Relaxed surfaces of TiVC (I-42d)

Miller indices refer to the conventional cell with roughly a = 6.9 Å, c = 6.1 Å. A slab's termination, or an adsorbate's site, needn't be the most stable one. Unless it was free, the lattice is the bulk crystal's, which may come from another functional.

A (100) slab with O added as an adsorbate (12 C, 1 O, 12 Ti and 12 V atoms), relaxed in r2SCAN with the first 24 atoms held:
37
Lattice="6.0489 0 0 0 6.8991 0 0 0 24.4738" pbc="T T F"
Ti 0.756 5.174 6.169
V 3.781 5.174 6.367
C 3.781 1.725 7.41
Ti 5.294 0.316 7.481
C 0.756 1.725 7.501
Ti 2.267 3.134 7.481
C 5.298 5.086 7.527
C 2.263 5.263 7.527
V 2.251 0.417 7.654
V 5.31 3.032 7.654
V 0.756 5.174 8.877
Ti 3.781 5.174 8.997
V 0.756 1.725 9.618
Ti 3.781 1.725 9.56
C 0.756 5.174 10.897
C 2.268 1.65 10.987
C 5.293 1.8 10.987
Ti 2.268 3.734 10.987
V 5.293 3.817 10.987
V 2.268 6.532 10.987
Ti 5.293 6.615 10.987
C 3.781 5.174 11.077
Ti 0.756 1.725 12.414
V 3.781 1.725 12.356
Ti 0.722 5.156 12.981
V 3.82 5.149 13.088
V 2.277 0.402 14.308
V 5.266 3.041 14.285
C 2.281 5.252 14.317
Ti 5.284 0.312 14.436
C 3.767 1.71 14.484
C 5.296 5.089 14.495
C 0.749 1.704 14.565
Ti 2.249 3.095 14.709
V 0.868 5.036 15.636
Ti 3.678 5.087 15.812
O 2.214 4.119 16.584

A (100) slab with O added as an adsorbate (12 C, 1 O, 12 Ti and 12 V atoms), relaxed in r2SCAN with the first 24 atoms held:
37
Lattice="6.0489 0 0 0 6.8991 0 0 0 24.4738" pbc="T T F"
Ti 0.756 5.174 6.169
V 3.781 5.174 6.367
C 3.781 1.725 7.41
Ti 5.294 0.316 7.481
C 0.756 1.725 7.501
Ti 2.267 3.134 7.481
C 5.298 5.086 7.527
C 2.263 5.263 7.527
V 2.251 0.417 7.654
V 5.31 3.032 7.654
V 0.756 5.174 8.877
Ti 3.781 5.174 8.997
V 0.756 1.725 9.618
Ti 3.781 1.725 9.56
C 0.756 5.174 10.897
C 2.268 1.65 10.987
C 5.293 1.8 10.987
Ti 2.268 3.734 10.987
V 5.293 3.817 10.987
V 2.268 6.532 10.987
Ti 5.293 6.615 10.987
C 3.781 5.174 11.077
Ti 0.756 1.725 12.414
V 3.781 1.725 12.356
Ti 0.792 5.17 12.991
V 3.738 5.178 13.096
V 2.283 0.402 14.304
V 5.275 3.023 14.291
Ti 5.292 0.325 14.361
Ti 2.263 3.137 14.43
C 5.269 5.088 14.361
C 3.77 1.72 14.489
C 0.764 1.716 14.55
C 2.265 5.256 14.554
V 0.577 5.194 15.698
Ti 3.945 5.156 15.885
O 5.423 5.213 17.031

A (100) slab (12 C, 12 Ti and 12 V atoms), relaxed in HSE06+D4 with the first 24 atoms held:
36
Lattice="6.0489 0 0 0 6.8991 0 0 0 24.4738" pbc="T T F"
Ti 0.756 5.174 6.169
V 3.781 5.174 6.367
C 3.781 1.725 7.41
Ti 5.294 0.316 7.481
C 0.756 1.725 7.501
Ti 2.267 3.134 7.481
C 5.298 5.086 7.527
C 2.263 5.263 7.527
V 2.251 0.417 7.654
V 5.31 3.032 7.654
V 0.756 5.174 8.877
Ti 3.781 5.174 8.997
V 0.756 1.725 9.618
Ti 3.781 1.725 9.56
C 0.756 5.174 10.897
C 2.268 1.65 10.987
C 5.293 1.8 10.987
Ti 2.268 3.734 10.987
V 5.293 3.817 10.987
V 2.268 6.532 10.987
Ti 5.293 6.615 10.987
C 3.781 5.174 11.077
Ti 0.756 1.725 12.414
V 3.781 1.725 12.356
Ti 0.756 5.174 12.946
V 3.781 5.174 13.085
V 2.3 0.424 14.259
V 5.261 3.025 14.259
C 3.781 1.725 14.424
C 5.309 5.088 14.416
C 2.253 5.26 14.416
Ti 5.284 0.317 14.466
C 0.756 1.725 14.524
Ti 2.277 3.132 14.466
V 0.756 5.174 15.549
Ti 3.781 5.174 15.738

A (100) slab with O added as an adsorbate (12 C, 1 O, 12 Ti and 12 V atoms), relaxed in HSE06+D4 with the first 24 atoms held:
37
Lattice="6.0489 0 0 0 6.8991 0 0 0 24.4738" pbc="T T F"
Ti 0.756 5.174 6.169
V 3.781 5.174 6.367
C 3.781 1.725 7.41
Ti 5.294 0.316 7.481
C 0.756 1.725 7.501
Ti 2.267 3.134 7.481
C 5.298 5.086 7.527
C 2.263 5.263 7.527
V 2.251 0.417 7.654
V 5.31 3.032 7.654
V 0.756 5.174 8.877
Ti 3.781 5.174 8.997
V 0.756 1.725 9.618
Ti 3.781 1.725 9.56
C 0.756 5.174 10.897
C 2.268 1.65 10.987
C 5.293 1.8 10.987
Ti 2.268 3.734 10.987
V 5.293 3.817 10.987
V 2.268 6.532 10.987
Ti 5.293 6.615 10.987
C 3.781 5.174 11.077
Ti 0.756 1.725 12.414
V 3.781 1.725 12.356
Ti 0.715 5.162 12.955
V 3.825 5.153 13.067
V 5.249 3.027 14.213
V 2.299 0.396 14.259
C 2.272 5.238 14.267
Ti 5.283 0.307 14.421
C 3.771 1.697 14.435
C 0.75 1.69 14.526
C 5.305 5.082 14.462
Ti 2.246 3.077 14.669
V 0.884 5.014 15.568
Ti 3.666 5.071 15.735
O 2.222 4.117 16.524

A (100) slab (12 C, 12 Ti and 12 V atoms), relaxed in RPBE:
36
Lattice="6.1026 0 0 0 6.966 0 0 0 24.5663" pbc="T T F"
Ti 0.763 5.224 7.42
V 3.814 5.224 7.618
C 3.814 1.741 8.672
Ti 5.342 0.319 8.761
C 0.763 1.741 8.754
Ti 2.286 3.164 8.761
C 5.352 5.138 8.798
C 2.276 5.311 8.798
V 2.276 0.42 8.908
V 5.352 3.063 8.908
V 0.763 5.224 10.157
Ti 3.814 5.224 10.27
Ti 3.814 1.741 10.844
V 0.763 1.741 10.901
C 0.763 5.224 12.198
C 2.288 1.667 12.283
C 5.34 1.816 12.283
Ti 2.288 3.771 12.283
V 5.34 3.855 12.283
V 2.288 6.594 12.283
Ti 5.34 6.678 12.283
C 3.814 5.224 12.369
Ti 0.763 1.741 13.722
V 3.814 1.741 13.665
Ti 0.763 5.224 14.296
V 3.814 5.224 14.41
V 2.301 0.42 15.658
V 5.327 3.063 15.658
Ti 5.338 0.319 15.805
C 3.814 1.741 15.812
Ti 2.29 3.164 15.805
C 5.328 5.138 15.768
C 2.3 5.311 15.768
C 0.763 1.741 15.895
V 0.763 5.224 16.948
Ti 3.814 5.224 17.146

A (100) slab with N added as an adsorbate (12 C, 1 N, 12 Ti and 12 V atoms), relaxed in RPBE with the first 24 atoms held:
37
Lattice="6.1026 0 0 0 6.966 0 0 0 24.5663" pbc="T T F"
Ti 0.763 5.224 6.17
V 3.814 5.224 6.368
C 3.814 1.741 7.422
Ti 5.342 0.319 7.511
C 0.763 1.741 7.504
Ti 2.286 3.164 7.511
C 5.352 5.138 7.548
C 2.276 5.311 7.548
V 2.276 0.42 7.658
V 5.352 3.063 7.658
V 0.763 5.224 8.907
Ti 3.814 5.224 9.02
Ti 3.814 1.741 9.594
V 0.763 1.741 9.651
C 0.763 5.224 10.948
C 2.288 1.667 11.033
C 5.34 1.816 11.033
Ti 2.288 3.771 11.033
V 5.34 3.855 11.033
V 2.288 6.594 11.033
Ti 5.34 6.678 11.033
C 3.814 5.224 11.119
V 3.814 1.741 12.415
Ti 0.763 1.741 12.472
Ti 0.727 5.185 13.052
V 3.846 5.171 13.153
V 2.29 0.407 14.362
V 5.329 3.067 14.389
C 2.3 5.316 14.385
Ti 5.328 0.306 14.465
C 0.755 1.704 14.643
C 3.804 1.718 14.579
C 5.328 5.132 14.591
Ti 2.271 3.126 14.785
V 0.893 5.097 15.769
Ti 3.69 5.172 15.938
N 2.212 4.196 16.658

A (100) slab with N added as an adsorbate (12 C, 1 N, 12 Ti and 12 V atoms), relaxed in RPBE with the first 24 atoms held:
37
Lattice="6.1026 0 0 0 6.966 0 0 0 24.5663" pbc="T T F"
Ti 0.763 5.224 6.17
V 3.814 5.224 6.368
C 3.814 1.741 7.422
Ti 5.342 0.319 7.511
C 0.763 1.741 7.504
Ti 2.286 3.164 7.511
C 5.352 5.138 7.548
C 2.276 5.311 7.548
V 2.276 0.42 7.658
V 5.352 3.063 7.658
V 0.763 5.224 8.907
Ti 3.814 5.224 9.02
Ti 3.814 1.741 9.594
V 0.763 1.741 9.651
C 0.763 5.224 10.948
C 2.288 1.667 11.033
C 5.34 1.816 11.033
Ti 2.288 3.771 11.033
V 5.34 3.855 11.033
V 2.288 6.594 11.033
Ti 5.34 6.678 11.033
C 3.814 5.224 11.119
V 3.814 1.741 12.415
Ti 0.763 1.741 12.472
Ti 0.813 5.229 13.049
V 3.775 5.214 13.155
V 2.313 0.421 14.378
Ti 2.301 3.17 14.43
C 5.325 5.203 14.357
Ti 5.349 0.339 14.529
C 3.823 1.726 14.596
C 2.298 5.311 14.609
C 0.795 1.71 14.659
V 5.369 3.096 14.653
V 0.612 5.03 15.766
Ti 3.937 5.078 15.946
N 5.422 4.061 16.581

A (100) slab with H added as an adsorbate (12 C, 1 H, 12 Ti and 12 V atoms), relaxed in r2SCAN with the first 21 atoms held:
37
Lattice="6.0489 0 0 0 6.8991 0 0 0 24.4738" pbc="T T F"
Ti 0.756 5.174 6.169
V 3.781 5.174 6.367
C 3.781 1.725 7.41
Ti 5.294 0.316 7.481
C 0.756 1.725 7.501
Ti 2.267 3.134 7.481
C 5.298 5.086 7.527
C 2.263 5.263 7.527
V 2.251 0.417 7.654
V 5.31 3.032 7.654
V 0.756 5.174 8.877
Ti 3.781 5.174 8.997
V 0.756 1.725 9.618
Ti 3.781 1.725 9.56
C 0.756 5.174 10.897
C 2.268 1.65 10.987
C 5.293 1.8 10.987
Ti 2.268 3.734 10.987
V 5.293 3.817 10.987
V 2.268 6.532 10.987
Ti 5.293 6.615 10.987
C 3.778 5.176 11.078
Ti 0.758 1.726 12.409
V 3.778 1.73 12.362
Ti 0.715 5.172 12.988
V 3.814 5.172 13.102
V 2.284 0.423 14.31
V 5.273 3.036 14.3
Ti 5.289 0.314 14.434
Ti 2.266 3.136 14.422
C 2.284 5.264 14.363
C 3.782 1.733 14.496
C 5.29 5.087 14.536
C 0.748 1.732 14.554
V 0.878 5.184 15.638
Ti 3.657 5.208 15.839
H 2.117 5.17 16.995

A (100) slab with H added as an adsorbate (12 C, 1 H, 12 Ti and 12 V atoms), relaxed in r2SCAN with the first 21 atoms held:
37
Lattice="6.0489 0 0 0 6.8991 0 0 0 24.4738" pbc="T T F"
Ti 0.756 5.174 6.169
V 3.781 5.174 6.367
C 3.781 1.725 7.41
Ti 5.294 0.316 7.481
C 0.756 1.725 7.501
Ti 2.267 3.134 7.481
C 5.298 5.086 7.527
C 2.263 5.263 7.527
V 2.251 0.417 7.654
V 5.31 3.032 7.654
V 0.756 5.174 8.877
Ti 3.781 5.174 8.997
V 0.756 1.725 9.618
Ti 3.781 1.725 9.56
C 0.756 5.174 10.897
C 2.268 1.65 10.987
C 5.293 1.8 10.987
Ti 2.268 3.734 10.987
V 5.293 3.817 10.987
V 2.268 6.532 10.987
Ti 5.293 6.615 10.987
C 3.779 5.176 11.074
Ti 0.756 1.73 12.416
V 3.779 1.741 12.361
Ti 0.722 5.165 12.982
V 3.819 5.149 13.089
V 2.275 0.414 14.342
V 5.264 3.031 14.296
C 2.288 5.266 14.347
Ti 5.281 0.315 14.45
C 3.771 1.718 14.479
C 5.304 5.085 14.527
C 0.743 1.716 14.568
Ti 2.253 3.137 14.551
V 0.848 5.134 15.618
Ti 3.708 5.136 15.792
H 2.173 4.04 16.437
